Relaxed structures: Pm-3n Nb3Ge(111) on R-3m CsICl2(0001)

3 cells of Nb3Ge(111) on 4 of CsICl2(0001), with [11-2] along [1-210]; the film is strained by −0.8% and −0.8% in the plane and +0.8% along its normal. The learned potential PET-MAD placed the film on the substrate, for up to three pairs of terminations. DFT then relaxed up to 6 Å on each side of the interface, with the rest of the substrate held and the rest of the film rigid, and the same atoms of each slab alone.

The interface (40 Cl, 20 Cs, 24 Ge, 20 I and 72 Nb atoms), relaxed in r2SCAN+rVV10:
176
Lattice="6.2363 10.8015 0 -12.4725 0 0 0 0 48" pbc="T T F"
Cl -6.235 0.431 7.316
Cl 0.001 0.431 7.316
Cl -9.339 5.156 7.326
Cl -3.102 5.156 7.326
Cs -9.35 1.846 7.996
Cs -3.114 1.846 7.996
I -9.354 5.306 9.839
I -3.118 5.306 9.839
I -6.238 0.157 9.88
I -0.001 0.157 9.88
Cl -9.353 1.764 11.546
Cl -3.117 1.764 11.546
Cl -6.231 7.229 11.554
Cl 0.005 7.229 11.554
Cs -6.229 3.678 12.129
Cs 0.007 3.678 12.129
Cs -3.112 8.916 12.057
Cs 3.124 8.916 12.057
Cl -0.002 10.8 12.413
Cl 6.234 10.8 12.413
Cl -9.353 5.386 12.451
Cl -3.117 5.386 12.451
I -9.354 1.8 14.106
I -3.118 1.8 14.106
I -6.236 7.201 14.106
I 0 7.201 14.106
Cl -6.236 3.601 15.637
Cl 0 3.601 15.637
Cl -3.118 9.001 15.637
Cl 3.118 9.001 15.637
Cs -6.236 0 16.148
Cs 0 0 16.148
Cs -3.118 5.401 16.148
Cs 3.118 5.401 16.148
Cl -9.354 1.8 16.658
Cl -3.118 1.8 16.658
Cl -6.236 7.201 16.658
Cl 0 7.201 16.658
I -6.236 3.601 18.189
I 0 3.601 18.189
I -3.118 9.001 18.189
I 3.118 9.001 18.189
Cl -6.236 0 19.72
Cl 0 0 19.72
Cl -3.118 5.401 19.72
Cl 3.118 5.401 19.72
Cs -9.354 1.8 20.23
Cs -3.118 1.8 20.23
Cs -6.236 7.201 20.23
Cs 0 7.201 20.23
Cl -6.236 3.601 20.741
Cl 0 3.601 20.741
Cl -3.118 9.001 20.741
Cl 3.118 9.001 20.741
I -6.236 0 22.272
I 0 0 22.272
I -3.118 5.401 22.272
I 3.118 5.401 22.272
Cl -6.21 7.232 23.455
Cl 0.027 7.161 23.457
Cl -3.137 1.816 23.983
Cs -3.184 9.203 24.048
Cs 3.114 9.165 23.963
Cs -6.194 3.371 24.163
Cs -0.046 3.416 24.195
Cl -6.318 10.626 24.842
Cl -3.13 5.603 24.928
Cl 3.116 5.637 24.881
Cl 0.041 10.59 24.855
Cl -9.356 1.803 25.301
Cs -6.475 6.958 26.421
Cs -0.183 7.349 26.428
Cl 3.043 8.491 27.699
I -7.092 0.614 28.023
I -3.257 1.054 28.026
I -11.601 0.01 28.055
I -9.799 4.342 28.069
Cl -5.111 3.941 28.335
Cl -1.099 4.461 28.314
Cl -3.55 7.475 28.309
Nb 1.402 9.529 29.678
Nb 4.476 9.893 29.684
Nb 1.321 2.373 29.77
Nb -7.977 2.761 29.764
Nb -3.026 3.393 29.77
Nb 3.257 7.08 29.773
Nb -3.016 10.63 29.782
Nb -4.922 5.992 29.867
Nb -1.738 6.359 29.857
Ge -1.126 1.641 30.734
Ge -7.383 5.284 30.708
Ge -1.084 8.836 30.656
Nb -3.749 0.681 31.05
Nb -6.866 0.776 31.047
Nb -5.275 3.442 31.08
Nb 2.477 4.327 31.084
Nb -0.625 4.374 31.08
Nb 1.017 7.077 31.144
Nb -3.747 7.938 31.101
Nb -6.896 7.981 31.123
Nb -5.285 10.641 31.067
Ge -9.457 1.65 31.931
Ge 3.028 8.862 31.917
Ge -3.221 5.241 31.95
Nb -2.763 2.551 32.642
Nb -7.342 3.384 32.648
Nb -1.124 6.991 32.649
Nb -2.75 9.755 32.636
Nb 0.47 9.807 32.626
Nb 0.463 2.611 32.655
Nb 3.472 6.148 32.683
Nb -5.781 6.196 32.681
Nb 5.124 10.579 32.651
Ge -5.294 1.644 33.391
Ge 0.941 5.241 33.415
Ge -5.279 8.855 33.409
Nb -11.03 0.722 34.117
Nb -7.864 0.741 34.108
Nb -9.455 3.461 34.124
Nb -4.793 4.312 34.112
Nb -1.631 4.33 34.104
Nb -3.212 7.074 34.13
Nb -7.878 7.946 34.115
Nb 1.435 7.935 34.101
Nb 3.008 10.664 34.107
Ge -1.137 1.646 34.897
Ge -7.373 5.247 34.897
Ge -1.137 8.847 34.897
Nb -6.866 2.537 35.629
Nb -3.739 2.563 35.627
Nb 0.955 3.442 35.629
Nb -0.629 6.137 35.629
Nb 2.498 6.163 35.627
Nb -5.281 7.042 35.629
Nb 5.607 9.738 35.629
Nb -3.739 9.764 35.627
Nb 0.955 10.643 35.629
Ge -9.453 1.645 36.378
Ge -3.217 5.245 36.378
Ge 3.019 8.846 36.378
Nb -12.017 0.738 37.127
Nb -2.72 0.722 37.124
Nb -1.146 3.479 37.123
Nb -8.957 4.322 37.124
Nb -5.781 4.338 37.127
Nb -7.383 7.079 37.123
Nb -2.72 7.923 37.124
Nb 0.455 7.939 37.127
Nb -1.147 10.68 37.123
Ge -5.295 1.643 37.817
Ge 0.942 5.244 37.817
Ge -5.295 8.844 37.817
Nb -7.836 2.506 38.634
Nb 1.471 2.614 38.637
Nb -3.278 3.422 38.637
Nb -1.6 6.106 38.634
Nb -4.765 6.214 38.637
Nb 2.958 7.022 38.637
Nb 4.636 9.707 38.634
Nb 1.471 9.815 38.637
Nb -3.278 10.623 38.637
Ge -1.137 1.649 39.162
Ge -7.373 5.249 39.162
Ge -1.137 8.85 39.162
Nb -6.775 0.62 40.022
Nb -3.656 0.881 40.021
Nb -5.447 3.441 40.019
Nb -0.539 4.22 40.022
Nb 2.58 4.482 40.021
Nb 0.789 7.041 40.019
Nb -6.775 7.821 40.022
Nb -3.657 8.082 40.021
Nb -5.447 10.642 40.019
Ge -9.445 1.653 40.617
Ge -3.209 5.253 40.617
Ge 3.027 8.853 40.617

The strained slab of Pm-3n Nb3Ge(111) alone (24 Ge and 72 Nb atoms), relaxed in r2SCAN+rVV10:
96
Lattice="6.2363 10.8015 0 -12.4725 0 0 0 0 24" pbc="T T F"
Nb -11.086 2.164 6.601
Nb -8.251 2.588 6.598
Nb -3.062 3.529 6.597
Nb -4.85 5.764 6.601
Nb -2.015 6.189 6.598
Nb 3.174 7.129 6.597
Nb 1.386 9.365 6.601
Nb 4.222 9.789 6.598
Nb -3.062 10.73 6.597
Ge -1.226 1.564 7.308
Ge -7.463 5.164 7.308
Ge -1.226 8.765 7.308
Nb -3.879 0.56 7.92
Nb -7 0.764 7.924
Nb -5.26 3.357 7.93
Nb 2.357 4.161 7.92
Nb -0.764 4.365 7.924
Nb 0.977 6.957 7.93
Nb -3.879 7.761 7.92
Nb -7 7.965 7.924
Nb -5.26 10.558 7.93
Ge -9.542 1.561 8.813
Ge -3.306 5.161 8.812
Ge 2.93 8.762 8.812
Nb -2.818 2.471 9.397
Nb 0.366 2.483 9.393
Nb -7.452 3.324 9.386
Nb -5.87 6.083 9.392
Nb 3.418 6.072 9.397
Nb -1.216 6.924 9.386
Nb -2.818 9.672 9.397
Nb 0.366 9.684 9.392
Nb 5.02 10.525 9.386
Ge -5.381 1.558 10.208
Ge 0.856 5.158 10.208
Ge -5.381 8.759 10.208
Nb -11.133 0.646 10.911
Nb -7.949 0.635 10.905
Nb -9.53 3.391 10.917
Nb -4.896 4.246 10.911
Nb -1.713 4.236 10.905
Nb -3.293 6.991 10.917
Nb 1.34 7.847 10.911
Nb 4.523 7.837 10.905
Nb 2.943 10.592 10.917
Ge -1.225 1.56 11.678
Ge -7.461 5.16 11.678
Ge -1.225 8.761 11.678
Nb -6.953 2.45 12.41
Nb -3.826 2.476 12.408
Nb 0.868 3.355 12.409
Nb -0.717 6.051 12.41
Nb 2.41 6.077 12.408
Nb -5.368 6.956 12.409
Nb -3.826 9.677 12.408
Nb 5.519 9.651 12.41
Nb 0.868 10.556 12.409
Ge -9.541 1.558 13.159
Ge -3.304 5.159 13.159
Ge 2.932 8.759 13.159
Nb -2.808 0.635 13.905
Nb 0.368 0.651 13.907
Nb -1.234 3.392 13.904
Nb -9.044 4.236 13.905
Nb -5.868 4.252 13.907
Nb -7.47 6.993 13.904
Nb -2.807 7.836 13.905
Nb 0.368 7.852 13.907
Nb -1.234 10.593 13.904
Ge -5.382 1.557 14.598
Ge 0.854 5.157 14.598
Ge -5.382 8.758 14.598
Nb -7.924 2.42 15.415
Nb 1.384 2.527 15.418
Nb -3.366 3.335 15.418
Nb -1.688 6.02 15.415
Nb -4.852 6.128 15.418
Nb 2.871 6.936 15.418
Nb 4.549 9.62 15.415
Nb 1.384 9.728 15.418
Nb -3.366 10.536 15.418
Ge -1.224 1.562 15.943
Ge -7.46 5.163 15.943
Ge -1.224 8.763 15.943
Nb -6.862 0.533 16.803
Nb -3.744 0.795 16.802
Nb -5.534 3.354 16.8
Nb -0.626 4.134 16.803
Nb 2.492 4.395 16.802
Nb 0.702 6.955 16.8
Nb -6.862 7.734 16.803
Nb -3.744 7.996 16.802
Nb -5.534 10.555 16.8
Ge -9.533 1.566 17.398
Ge -3.296 5.167 17.398
Ge 2.94 8.767 17.398

The interface (40 Cl, 20 Cs, 24 Ge, 20 I and 72 Nb atoms), relaxed in r2SCAN+rVV10:
176
Lattice="6.2363 10.8015 0 -12.4725 0 0 0 0 48" pbc="T T F"
Cl -6.235 0.431 7.147
Cl 0.001 0.431 7.147
Cl -9.339 5.156 7.156
Cl -3.102 5.156 7.156
Cs -9.35 1.846 7.827
Cs -3.114 1.846 7.827
I -6.238 0.157 9.711
I -0.001 0.157 9.711
I -9.354 5.306 9.67
I -3.118 5.306 9.67
Cl -9.353 1.764 11.376
Cl -3.117 1.764 11.376
Cl -6.231 7.229 11.384
Cl 0.005 7.229 11.384
Cs -3.112 8.916 11.888
Cs 3.124 8.916 11.888
Cs -6.229 3.678 11.959
Cs 0.007 3.678 11.959
Cl -0.002 10.8 12.244
Cl 6.234 10.8 12.244
Cl -9.353 5.386 12.282
Cl -3.117 5.386 12.282
I -9.354 1.8 13.937
I -3.118 1.8 13.937
I -6.236 7.201 13.937
I 0 7.201 13.937
Cl -6.236 3.601 15.467
Cl 0 3.601 15.467
Cl -3.118 9.001 15.467
Cl 3.118 9.001 15.467
Cs -6.236 0 15.978
Cs 0 0 15.978
Cs -3.118 5.401 15.978
Cs 3.118 5.401 15.978
Cl -9.354 1.8 16.488
Cl -3.118 1.8 16.488
Cl -6.236 7.201 16.488
Cl 0 7.201 16.488
I -6.236 3.601 18.019
I 0 3.601 18.019
I -3.118 9.001 18.019
I 3.118 9.001 18.019
Cl -6.236 0 19.55
Cl 0 0 19.55
Cl -3.118 5.401 19.55
Cl 3.118 5.401 19.55
Cs -9.354 1.8 20.061
Cs -3.118 1.8 20.061
Cs -6.236 7.201 20.061
Cs 0 7.201 20.061
Cl -6.236 3.601 20.571
Cl 0 3.601 20.571
Cl -3.118 9.001 20.571
Cl 3.118 9.001 20.571
I -6.236 0 22.102
I 0 0 22.102
I -3.118 5.401 22.102
I 3.118 5.401 22.102
Cl -6.296 7.172 23.421
Cl -0.009 7.215 23.453
Cl -9.319 1.787 23.626
Cl -3.121 1.774 23.651
Cs 0.269 3.415 23.835
Cs 3.029 8.903 23.85
Cs -3.014 9.179 23.866
Cs -6.433 3.579 23.971
Cl -3.159 5.54 24.724
Cl 3.059 5.462 24.716
Cl -6.272 10.738 24.697
Cl 0.082 10.785 24.68
I -2.945 2.01 26.082
Cs -0.192 6.384 26.447
Cs -6.082 7.756 26.45
I -8.226 2.171 27.819
I 3.444 6.012 28.346
I -2.811 8.655 28.368
Cl -5.062 5.196 28.735
Cl -11.528 1.467 28.758
Cl -2.744 2.415 28.779
Cl 1.166 8.853 28.774
Ge -7.062 1.591 30.132
Ge -0.903 5.267 30.091
Ge -7.177 8.863 30.089
Nb -9.883 2.567 30.453
Nb -6.84 5.836 30.519
Nb -3.627 6.38 30.523
Nb 1.498 6.959 30.541
Nb -0.645 2.238 30.552
Nb -4.706 3.433 30.579
Nb -0.59 9.353 30.573
Nb 2.62 9.853 30.629
Nb -4.839 10.526 30.589
Ge -9.264 5.112 31.59
Ge -3.028 1.549 31.674
Ge -3.018 8.785 31.679
Nb -5.601 0.572 32.023
Nb -8.798 0.741 32.007
Nb -7.055 3.448 32.019
Nb 0.62 4.18 31.976
Nb -2.545 4.398 32.039
Nb -5.625 7.8 31.997
Nb 3.687 7.936 32.042
Nb -0.813 7.029 32.07
Nb 5.385 10.645 32.051
Ge -11.323 1.592 32.821
Ge -5.081 5.205 32.824
Ge 1.157 8.782 32.849
Nb -7.642 6.112 33.549
Nb -4.634 2.518 33.567
Nb -1.396 2.536 33.573
Nb -9.236 3.301 33.551
Nb 1.62 6.085 33.557
Nb -3.003 6.913 33.586
Nb -4.643 9.715 33.573
Nb -1.388 9.727 33.584
Nb 3.229 10.496 33.593
Ge -7.162 1.586 34.299
Ge -0.918 5.182 34.315
Ge -7.165 8.775 34.316
Nb -9.738 0.672 35.023
Nb -0.433 0.681 35.033
Nb 1.157 3.412 35.02
Nb -6.673 4.274 35.019
Nb -3.503 4.264 35.035
Nb -5.085 7.016 35.034
Nb -0.436 7.871 35.033
Nb 2.728 7.859 35.038
Nb 1.149 10.624 35.039
Ge -3.008 1.583 35.797
Ge -9.244 5.184 35.797
Ge -3.008 8.784 35.797
Nb -8.741 2.486 36.532
Nb -5.596 2.498 36.529
Nb -0.924 3.368 36.53
Nb -2.505 6.087 36.532
Nb 0.641 6.099 36.529
Nb -7.16 6.968 36.53
Nb -5.596 9.699 36.529
Nb 3.731 9.687 36.532
Nb -0.924 10.569 36.53
Ge -11.324 1.581 37.246
Ge -5.088 5.182 37.246
Ge 1.148 8.783 37.246
Nb -4.565 0.645 38.042
Nb -1.417 0.702 38.045
Nb -3.039 3.401 38.041
Nb 1.671 4.245 38.042
Nb -7.653 4.303 38.045
Nb 3.197 7.001 38.041
Nb -4.565 7.846 38.042
Nb -1.417 7.903 38.045
Nb -3.039 10.602 38.041
Ge -7.164 1.582 38.629
Ge -0.928 5.182 38.629
Ge -7.164 8.783 38.629
Nb -9.713 2.414 39.568
Nb -0.375 2.561 39.562
Nb -5.171 3.381 39.567
Nb -3.477 6.015 39.568
Nb -6.611 6.162 39.562
Nb 1.066 6.981 39.567
Nb 2.76 9.615 39.568
Nb -0.375 9.762 39.562
Nb -5.171 10.582 39.567
Ge -3.008 1.586 40.127
Ge -9.244 5.186 40.127
Ge -3.008 8.787 40.127
Nb -8.513 0.577 40.864
Nb -5.615 0.921 40.863
Nb -7.367 3.259 40.862
Nb -2.277 4.178 40.864
Nb 0.621 4.522 40.863
Nb -1.13 6.86 40.862
Nb 3.96 7.778 40.864
Nb -5.615 8.122 40.863
Nb 5.106 10.46 40.862

The strained slab of Pm-3n Nb3Ge(111) alone (24 Ge and 72 Nb atoms), relaxed in r2SCAN+rVV10:
96
Lattice="6.2363 10.8015 0 -12.4725 0 0 0 0 24" pbc="T T F"
Ge -7.172 1.575 6.614
Ge -0.935 5.176 6.614
Ge -7.172 8.777 6.614
Nb -0.487 2.331 7.209
Nb -9.863 2.602 7.214
Nb -4.91 3.395 7.213
Nb -6.723 5.931 7.209
Nb -3.627 6.203 7.214
Nb 1.326 6.995 7.213
Nb -0.487 9.532 7.209
Nb 2.609 9.803 7.214
Nb -4.91 10.596 7.213
Ge -3.006 1.57 8.011
Ge -9.242 5.17 8.011
Ge -3.006 8.771 8.011
Nb -5.601 0.586 8.562
Nb -8.804 0.719 8.573
Nb -7.081 3.422 8.563
Nb 0.635 4.186 8.562
Nb -2.567 4.32 8.573
Nb -0.845 7.023 8.563
Nb -5.601 7.787 8.562
Nb 3.669 7.92 8.573
Nb 5.391 10.623 8.563
Ge -11.325 1.578 9.413
Ge -5.088 5.178 9.413
Ge 1.148 8.779 9.413
Nb -4.618 2.48 10.077
Nb -1.417 2.517 10.081
Nb -9.218 3.329 10.075
Nb -7.653 6.118 10.081
Nb 1.618 6.08 10.077
Nb -2.982 6.929 10.075
Nb -4.618 9.681 10.077
Nb -1.417 9.718 10.081
Nb 3.254 10.53 10.075
Ge -7.162 1.574 10.863
Ge -0.926 5.174 10.863
Ge -7.162 8.775 10.863
Nb -9.737 0.658 11.561
Nb -0.432 0.663 11.561
Nb 1.162 3.401 11.569
Nb -6.668 4.263 11.561
Nb -3.501 4.258 11.561
Nb -5.075 7.002 11.569
Nb -0.432 7.864 11.561
Nb 2.735 7.859 11.561
Nb 1.162 10.602 11.569
Ge -3.006 1.579 12.33
Ge -9.242 5.179 12.33
Ge -3.006 8.78 12.33
Nb -8.739 2.482 13.065
Nb -5.593 2.494 13.063
Nb -0.921 3.363 13.064
Nb -2.502 6.082 13.065
Nb 0.643 6.094 13.063
Nb -7.157 6.964 13.064
Nb -5.593 9.694 13.063
Nb 3.734 9.682 13.065
Nb -0.921 10.564 13.064
Ge -11.322 1.577 13.779
Ge -5.086 5.177 13.779
Ge 1.15 8.778 13.779
Nb -4.563 0.64 14.575
Nb -1.414 0.697 14.578
Nb -3.037 3.396 14.574
Nb 1.673 4.24 14.575
Nb -7.65 4.298 14.578
Nb 3.199 6.997 14.574
Nb -4.563 7.841 14.575
Nb -1.414 7.898 14.578
Nb -3.037 10.597 14.574
Ge -7.162 1.577 15.163
Ge -0.926 5.178 15.163
Ge -7.162 8.778 15.163
Nb -9.71 2.41 16.101
Nb -0.372 2.557 16.096
Nb -5.168 3.376 16.101
Nb -3.474 6.01 16.101
Nb -6.608 6.157 16.096
Nb 1.068 6.976 16.101
Nb 2.762 9.611 16.101
Nb -0.372 9.757 16.096
Nb -5.168 10.577 16.101
Ge -3.006 1.581 16.66
Ge -9.242 5.182 16.66
Ge -3.006 8.782 16.66
Nb -8.511 0.573 17.398
Nb -5.613 0.917 17.396
Nb -7.364 3.255 17.396
Nb -2.274 4.173 17.398
Nb 0.624 4.517 17.396
Nb -1.128 6.855 17.396
Nb 3.962 7.774 17.398
Nb -5.613 8.118 17.396
Nb 5.108 10.456 17.396
